Relaxed structures from a DFT study of the Σ9 (221)[1-10] symmetric tilt grain boundary in rock-salt ZrN

They can include metastable forms and reference structures, such as a clean host or a free molecule. Learned potentials proposed many of the starting structures, and made any amorphous part.

One form of the boundary (64 N and 64 Zr atoms), relaxed in r2SCAN:
128
Lattice="6.4854 0 0 0 9.7281 0 0 0 25.5024" pbc="T T T"
N 2.426 4.104 0.396
N 5.68 4.095 0.414
Zr 0.806 8.942 0.391
Zr 4.057 8.939 0.393
Zr 2.431 1.956 1.142
Zr 5.674 1.947 1.15
N 0.811 6.789 1.187
N 4.053 6.79 1.197
Zr 0.812 4.637 1.94
Zr 4.049 4.64 1.941
N 2.43 9.466 1.888
N 5.675 9.469 1.861
N 0.802 2.489 2.667
N 4.058 2.49 2.666
Zr 5.672 7.301 2.739
Zr 2.433 7.284 2.758
Zr 0.846 0.329 3.347
Zr 4.012 0.326 3.347
N 5.674 5.178 3.549
N 2.43 5.193 3.554
Zr 2.431 2.974 4.138
Zr 5.672 3.129 4.162
N 0.8 7.874 4.188
N 4.06 7.875 4.193
N 2.432 0.889 4.775
Zr 0.83 5.777 5.47
Zr 4.029 5.778 5.475
N 0.807 3.561 5.619
N 4.053 3.561 5.62
Zr 2.43 8.534 5.615
Zr 5.673 8.526 5.624
N 5.674 0.868 6.447
N 0.819 7.803 7.007
N 4.042 7.804 7.011
Zr 5.674 2.965 7.104
Zr 2.43 3.132 7.083
N 2.431 5.115 7.773
N 5.672 5.102 7.833
Zr 0.769 0.289 7.883
Zr 4.089 0.291 7.884
Zr 5.676 7.206 8.444
Zr 2.429 7.23 8.462
N 0.816 2.447 8.573
N 4.044 2.446 8.571
Zr 0.805 4.58 9.324
Zr 4.056 4.578 9.325
N 5.674 9.395 9.334
N 2.432 9.41 9.367
N 0.81 6.729 10.038
N 4.054 6.728 10.048
Zr 2.431 1.886 10.085
Zr 5.673 1.893 10.093
Zr 0.814 8.875 10.829
Zr 4.05 8.879 10.831
N 2.437 4.031 10.85
N 5.669 4.038 10.865
N 0.812 1.318 11.626
N 4.052 1.322 11.621
Zr 2.421 6.169 11.614
Zr 5.686 6.177 11.6
Zr 0.821 3.501 12.399
Zr 4.043 3.49 12.407
N 2.431 8.349 12.353
N 5.677 8.346 12.36
Zr 2.428 0.79 13.144
Zr 5.679 0.786 13.142
N 4.06 5.624 13.147
N 0.805 5.633 13.166
N 2.433 2.938 13.948
N 5.674 2.939 13.938
Zr 0.812 7.781 13.901
Zr 4.054 7.772 13.893
N 0.81 0.259 14.612
N 4.055 0.262 14.64
Zr 2.436 5.088 14.692
Zr 5.673 5.091 14.691
N 2.428 7.238 15.417
N 5.683 7.239 15.418
Zr 0.814 2.427 15.49
Zr 4.052 2.444 15.509
Zr 2.473 9.402 16.098
Zr 5.64 9.4 16.098
N 0.812 4.55 16.3
N 4.056 4.535 16.305
N 2.425 1.853 16.944
N 5.685 1.854 16.939
Zr 0.813 6.599 16.913
Zr 4.054 6.754 16.889
N 4.053 8.839 17.526
Zr 2.456 3.95 18.226
Zr 5.656 3.951 18.221
Zr 0.813 1.203 18.375
Zr 4.056 1.194 18.366
N 2.433 6.167 18.371
N 5.678 6.167 18.37
N 0.811 8.86 19.198
N 2.443 1.925 19.762
N 5.666 1.925 19.759
Zr 4.056 6.596 19.834
Zr 0.812 6.763 19.856
N 4.054 4.614 20.524
N 0.813 4.626 20.584
Zr 2.396 9.437 20.636
Zr 5.716 9.439 20.634
Zr 0.809 2.522 21.195
Zr 4.056 2.499 21.213
N 2.441 7.282 21.322
N 5.67 7.282 21.324
N 0.811 0.333 22.085
N 4.054 0.318 22.118
Zr 2.429 5.15 22.076
Zr 5.68 5.148 22.075
N 2.432 3 22.799
N 5.676 2.999 22.789
Zr 0.812 7.835 22.845
Zr 4.054 7.842 22.836
Zr 2.436 0.849 23.582
Zr 5.672 0.853 23.58
N 0.816 5.69 23.616
N 4.048 5.697 23.601
Zr 0.8 3.551 24.351
Zr 4.064 3.56 24.365
N 2.434 8.407 24.372
N 5.674 8.41 24.377
N 0.809 1.382 25.111
N 4.055 1.379 25.104
Zr 2.443 6.238 25.158
Zr 5.664 6.227 25.15

One form of the boundary (34 N and 34 Zr atoms), relaxed in r2SCAN:
68
Lattice="3.2427 0 0 0 9.7281 0 0 0 27.1311" pbc="T T T"
N 1.621 4.125 0.449
Zr 0 9.012 0.489
Zr 1.621 1.968 1.187
N 0 6.846 1.256
Zr 0 4.668 1.989
N 1.621 9.548 2.009
N 0 2.524 2.74
Zr 1.621 7.388 2.767
Zr 0 0.363 3.523
N 1.621 5.238 3.502
Zr 1.621 3.091 4.322
N 0 7.932 4.338
N 1.621 0.845 5.003
Zr 0 5.757 5.042
N 0 3.667 5.871
Zr 1.621 8.425 5.975
Zr 0 1.503 6.401
N 1.621 6.295 6.474
Zr 1.621 4.363 7.351
N 0 9.031 7.414
Zr 1.621 0.22 8.745
N 0 4.997 8.799
Zr 0 7.206 9.136
N 1.621 2.388 9.65
N 0 9.399 10.244
Zr 1.621 4.47 10.295
Zr 0 1.827 10.944
N 1.621 6.684 10.874
Zr 1.621 8.799 11.688
N 0 3.957 11.784
N 1.621 1.252 12.534
Zr 0 6.155 12.491
N 0 8.306 13.223
Zr 1.621 3.432 13.301
N 1.621 5.603 14.015
Zr 0 0.716 14.054
N 0 2.882 14.821
Zr 1.621 7.761 14.753
N 1.621 0.18 15.575
Zr 0 5.06 15.555
Zr 1.621 2.34 16.333
N 0 7.204 16.306
N 1.621 4.49 17.067
Zr 0 9.365 17.089
N 0 1.796 17.903
Zr 1.621 6.637 17.888
Zr 0 3.971 18.608
N 1.621 8.883 18.568
N 0 6.061 19.436
Zr 1.621 1.303 19.541
N 1.621 3.433 20.039
Zr 0 8.225 19.966
Zr 1.621 5.365 20.917
N 0 0.698 20.98
Zr 1.621 9.508 22.311
N 0 4.731 22.365
Zr 0 2.522 22.702
N 1.621 7.34 23.215
N 0 0.329 23.809
Zr 1.621 5.258 23.861
N 1.621 3.045 24.439
Zr 0 7.901 24.509
Zr 1.621 0.929 25.254
N 0 5.771 25.349
Zr 0 3.573 26.056
N 1.621 8.476 26.1
N 0 1.422 26.788
Zr 1.621 6.296 26.867

One form of the boundary (34 N and 34 Zr atoms), relaxed in r2SCAN:
68
Lattice="3.2427 0 0 0 9.7281 0 0 0 27.1311" pbc="T T T"
Zr 0 0.196 0.542
N 1.621 5.044 0.522
Zr 1.621 2.896 1.344
N 0 7.746 1.275
Zr 0 5.58 2.043
N 1.621 0.738 2.082
Zr 1.621 8.296 2.795
N 0 3.442 2.874
Zr 0 1.291 3.606
N 1.621 6.116 3.562
N 0 8.821 4.313
Zr 1.621 3.935 4.409
N 1.621 1.819 5.223
Zr 0 6.691 5.153
Zr 1.621 9.334 5.802
N 0 4.535 5.853
N 1.621 7.252 6.447
Zr 0 2.342 6.96
N 0 0.133 7.298
Zr 1.621 5.084 7.352
N 0 4.167 8.683
Zr 1.621 9.228 8.746
N 1.621 1.431 9.623
Zr 0 6.367 9.696
Zr 1.621 3.561 10.122
N 0 8.531 10.226
Zr 0 0.893 11.055
N 1.621 5.709 11.094
N 0 3.068 11.759
Zr 1.621 7.955 11.774
N 1.621 0.375 12.595
Zr 0 5.227 12.573
Zr 1.621 2.525 13.329
N 0 7.388 13.357
N 1.621 4.685 14.088
Zr 0 9.532 14.108
N 0 1.982 14.841
Zr 1.621 6.832 14.91
Zr 0 4.148 15.608
N 1.621 8.99 15.648
Zr 1.621 1.432 16.361
N 0 6.286 16.44
N 1.621 3.612 17.128
Zr 0 8.437 17.172
N 0 0.907 17.879
Zr 1.621 5.793 17.974
Zr 0 3.037 18.719
N 1.621 7.909 18.788
Zr 1.621 0.394 19.367
N 0 5.193 19.418
N 1.621 2.476 20.013
Zr 0 7.386 20.526
Zr 1.621 4.644 20.917
N 0 9.595 20.863
N 0 5.562 22.248
Zr 1.621 0.501 22.311
N 1.621 8.297 23.189
Zr 0 3.361 23.262
Zr 1.621 6.167 23.687
N 0 1.197 23.792
Zr 0 8.835 24.62
N 1.621 4.019 24.659
Zr 1.621 1.773 25.34
N 0 6.66 25.325
Zr 0 4.501 26.139
N 1.621 9.354 26.161
N 0 2.34 26.922
Zr 1.621 7.204 26.895

One form of the boundary (64 N and 64 Zr atoms), relaxed in r2SCAN:
128
Lattice="6.4854 0 0 0 9.7281 0 0 0 25.7928" pbc="T T T"
N 2.412 3.992 0.386
N 5.696 3.993 0.386
Zr 0.809 8.827 0.378
Zr 4.054 8.832 0.365
Zr 2.433 1.836 1.147
Zr 5.674 1.831 1.157
N 0.812 6.67 1.18
N 4.052 6.664 1.185
N 2.433 9.334 1.847
N 5.674 9.335 1.849
Zr 4.054 4.478 1.906
Zr 0.811 4.525 1.996
N 0.811 2.396 2.693
N 4.053 2.381 2.703
Zr 2.41 7.217 2.786
Zr 5.695 7.22 2.779
Zr 0.812 0.243 3.25
Zr 4.053 0.201 3.255
N 2.515 5.036 3.453
N 5.59 5.035 3.457
Zr 2.412 2.957 4.242
Zr 5.695 2.954 4.241
N 4.053 7.822 4.235
N 0.81 7.883 4.202
Zr 4.054 5.579 4.975
N 0.81 3.549 5.711
N 4.054 3.507 5.684
Zr 5.668 8.549 5.656
Zr 2.437 8.551 5.658
Zr 0.809 5.693 6.402
N 2.425 0.932 6.59
N 5.681 0.933 6.59
N 0.81 7.953 7.139
Zr 2.441 3.038 7.215
Zr 5.664 3.042 7.213
N 4.052 8.039 7.199
Zr 0.809 0.359 7.901
Zr 4.053 0.415 7.901
N 2.344 5.209 7.912
N 5.761 5.208 7.916
Zr 2.452 7.35 8.597
Zr 5.653 7.35 8.594
N 0.81 2.517 8.72
N 4.052 2.53 8.729
Zr 4.053 4.725 9.413
Zr 0.812 4.675 9.514
N 2.435 9.536 9.476
N 5.671 9.535 9.478
Zr 2.429 2.002 10.247
Zr 5.677 2.004 10.249
N 0.808 6.861 10.172
N 4.055 6.86 10.192
N 5.652 4.149 10.996
N 2.456 4.153 10.995
Zr 0.811 8.988 10.985
Zr 4.052 8.991 10.968
Zr 2.429 6.293 11.734
Zr 5.678 6.282 11.742
N 0.808 1.423 11.755
N 4.056 1.425 11.754
Zr 0.813 3.594 12.517
Zr 4.051 3.606 12.514
N 2.435 8.448 12.489
N 5.671 8.449 12.489
Zr 2.431 0.896 13.262
Zr 5.676 0.901 13.275
N 0.79 5.735 13.282
N 4.074 5.736 13.282
Zr 4.052 7.892 14.044
N 2.434 3.064 14.081
N 5.674 3.058 14.077
Zr 0.811 7.897 14.054
N 0.811 0.393 14.745
N 4.053 0.394 14.743
Zr 2.431 5.25 14.803
Zr 5.674 5.203 14.893
N 2.432 7.347 15.599
N 5.674 7.332 15.59
Zr 0.791 2.508 15.675
Zr 4.075 2.511 15.682
Zr 5.673 9.485 16.146
Zr 2.433 9.527 16.152
N 3.971 4.692 16.349
N 0.895 4.693 16.354
N 5.676 1.845 17.099
N 2.432 1.906 17.131
Zr 0.791 6.774 17.138
Zr 4.074 6.772 17.138
Zr 2.432 4.149 17.871
Zr 0.818 1.179 18.552
Zr 4.048 1.177 18.554
N 2.432 6.221 18.58
N 5.676 6.179 18.608
Zr 5.677 4.035 19.299
N 0.805 8.796 19.486
N 4.061 8.796 19.487
N 5.675 1.775 20.035
N 2.433 1.69 20.095
Zr 0.821 6.686 20.11
Zr 4.045 6.69 20.112
N 0.725 4.52 20.812
N 4.141 4.519 20.808
Zr 2.432 9.313 20.798
Zr 5.676 9.37 20.798
Zr 0.833 2.378 21.49
Zr 4.034 2.378 21.494
N 2.433 7.198 21.625
N 5.675 7.211 21.617
Zr 2.432 5.003 22.309
N 0.814 0.193 22.374
N 4.051 0.193 22.372
Zr 5.673 5.053 22.411
N 2.43 2.868 23.089
N 5.677 2.867 23.069
Zr 0.808 7.724 23.146
Zr 4.056 7.726 23.144
Zr 2.434 0.737 23.865
Zr 5.674 0.74 23.882
N 0.834 5.579 23.892
N 4.03 5.575 23.891
Zr 0.807 3.446 24.638
Zr 4.057 3.435 24.63
N 2.43 8.304 24.65
N 5.677 8.305 24.652
N 0.814 1.279 25.386
N 4.05 1.28 25.385
Zr 2.434 6.122 25.41
Zr 5.672 6.134 25.414

One form of the boundary (32 N and 32 Zr atoms), relaxed in r2SCAN:
64
Lattice="3.2427 0 0 0 9.7281 0 0 0 26.0961" pbc="T T T"
N 1.621 1.071 0.343
Zr 0 5.939 0.397
Zr 1.621 8.653 1.107
N 0 3.793 1.161
Zr 0 1.626 1.896
N 1.621 6.481 1.925
N 0 9.173 2.618
Zr 1.621 4.316 2.714
N 1.621 2.162 3.447
Zr 0 7.044 3.471
N 0 4.909 4.138
Zr 1.621 0.014 4.161
Zr 0 2.635 5.031
N 1.621 7.58 4.972
N 0 0.508 5.539
Zr 1.621 5.332 5.78
Zr 0 8.301 6.427
N 0 4.07 6.74
N 1.621 8.934 7.812
Zr 1.621 3.437 8.126
Zr 0 0.468 8.772
N 1.621 5.372 9.014
Zr 1.621 7.499 9.521
N 0 2.716 9.581
N 1.621 0.045 10.414
Zr 0 4.878 10.391
Zr 1.621 2.18 11.082
N 0 7.027 11.105
Zr 0 9.18 11.838
N 1.621 4.309 11.934
N 0 1.617 12.627
Zr 1.621 6.49 12.656
Zr 0 3.789 13.445
N 1.621 8.657 13.391
Zr 1.621 1.075 14.155
N 0 5.935 14.21
Zr 0 8.102 14.944
N 1.621 3.247 14.973
N 0 0.555 15.666
Zr 1.621 5.412 15.762
Zr 0 2.684 16.519
N 1.621 7.566 16.495
N 0 4.819 17.186
Zr 1.621 9.715 17.209
N 1.621 2.148 18.02
Zr 0 7.094 18.079
N 0 9.22 18.587
Zr 1.621 4.396 18.828
Zr 0 1.427 19.475
N 0 5.658 19.788
N 1.621 0.794 20.86
Zr 1.621 6.291 21.174
Zr 0 9.26 21.82
N 1.621 4.356 22.062
Zr 1.621 2.229 22.569
N 0 7.012 22.629
Zr 0 4.851 23.439
N 1.621 9.683 23.462
Zr 1.621 7.548 24.13
N 0 2.702 24.153
Zr 0 0.548 24.886
N 1.621 5.419 24.982
Zr 1.621 3.238 25.704
N 0 8.111 25.676

The cleaved cell (34 N and 34 Zr atoms, net moment 1 μB), relaxed in r2SCAN:
68
Lattice="3.2427 0 0 0 9.7281 0 0 0 40.1299" pbc="T T F"
Zr 1.624 9.139 7.314
N 0.003 4.312 7.412
Zr 0.003 6.27 7.947
N 1.624 1.364 8.109
Zr 1.624 3.505 8.413
N 0.003 8.535 8.702
N 1.624 5.8 9.448
Zr 0.003 0.915 9.511
N 0.003 3.099 10.182
Zr 1.624 7.978 10.191
N 1.624 0.377 11.043
Zr 0.003 5.228 10.968
N 0.003 7.4 11.745
Zr 1.624 2.55 11.76
N 1.624 4.712 12.482
Zr 0.003 9.558 12.561
N 0.003 2.007 13.267
Zr 1.624 6.852 13.314
Zr 0.003 4.175 14.002
N 1.624 9.006 14.079
Zr 1.624 1.456 14.783
N 0.003 6.306 14.852
N 1.624 3.644 15.534
Zr 0.003 8.463 15.586
N 0.003 0.927 16.299
Zr 1.624 5.816 16.386
Zr 0.003 3.064 17.124
N 1.624 7.929 17.203
Zr 1.624 0.421 17.794
N 0.003 5.22 17.831
N 1.624 2.505 18.418
Zr 0.003 7.397 18.945
Zr 1.624 4.656 19.329
N 0.003 9.613 19.285
Zr 1.624 0.492 20.74
N 0.003 5.558 20.665
N 1.624 8.287 21.605
Zr 0.003 3.358 21.673
Zr 1.624 6.157 22.108
N 0.003 1.19 22.219
Zr 0.003 8.822 23.037
N 1.624 4.005 23.074
N 0.003 6.654 23.745
Zr 1.624 1.761 23.768
Zr 0.003 4.5 24.554
N 1.624 9.348 24.588
N 0.003 2.331 25.339
Zr 1.624 7.203 25.32
Zr 0.003 0.18 26.12
N 1.624 5.03 26.07
N 0.003 7.745 26.844
Zr 1.624 2.87 26.862
N 1.624 0.72 27.644
Zr 0.003 5.586 27.576
N 0.003 3.414 28.394
Zr 1.624 8.288 28.37
N 1.624 6.127 29.093
Zr 0.003 1.239 29.176
Zr 1.624 3.992 29.935
N 0.003 8.842 29.953
Zr 0.003 6.672 30.633
N 1.624 1.809 30.69
N 0.003 4.556 31.43
Zr 1.624 9.26 31.722
N 1.624 7.111 32.029
Zr 0.003 2.291 32.2
N 0.003 0.332 32.73
Zr 1.624 5.151 32.816
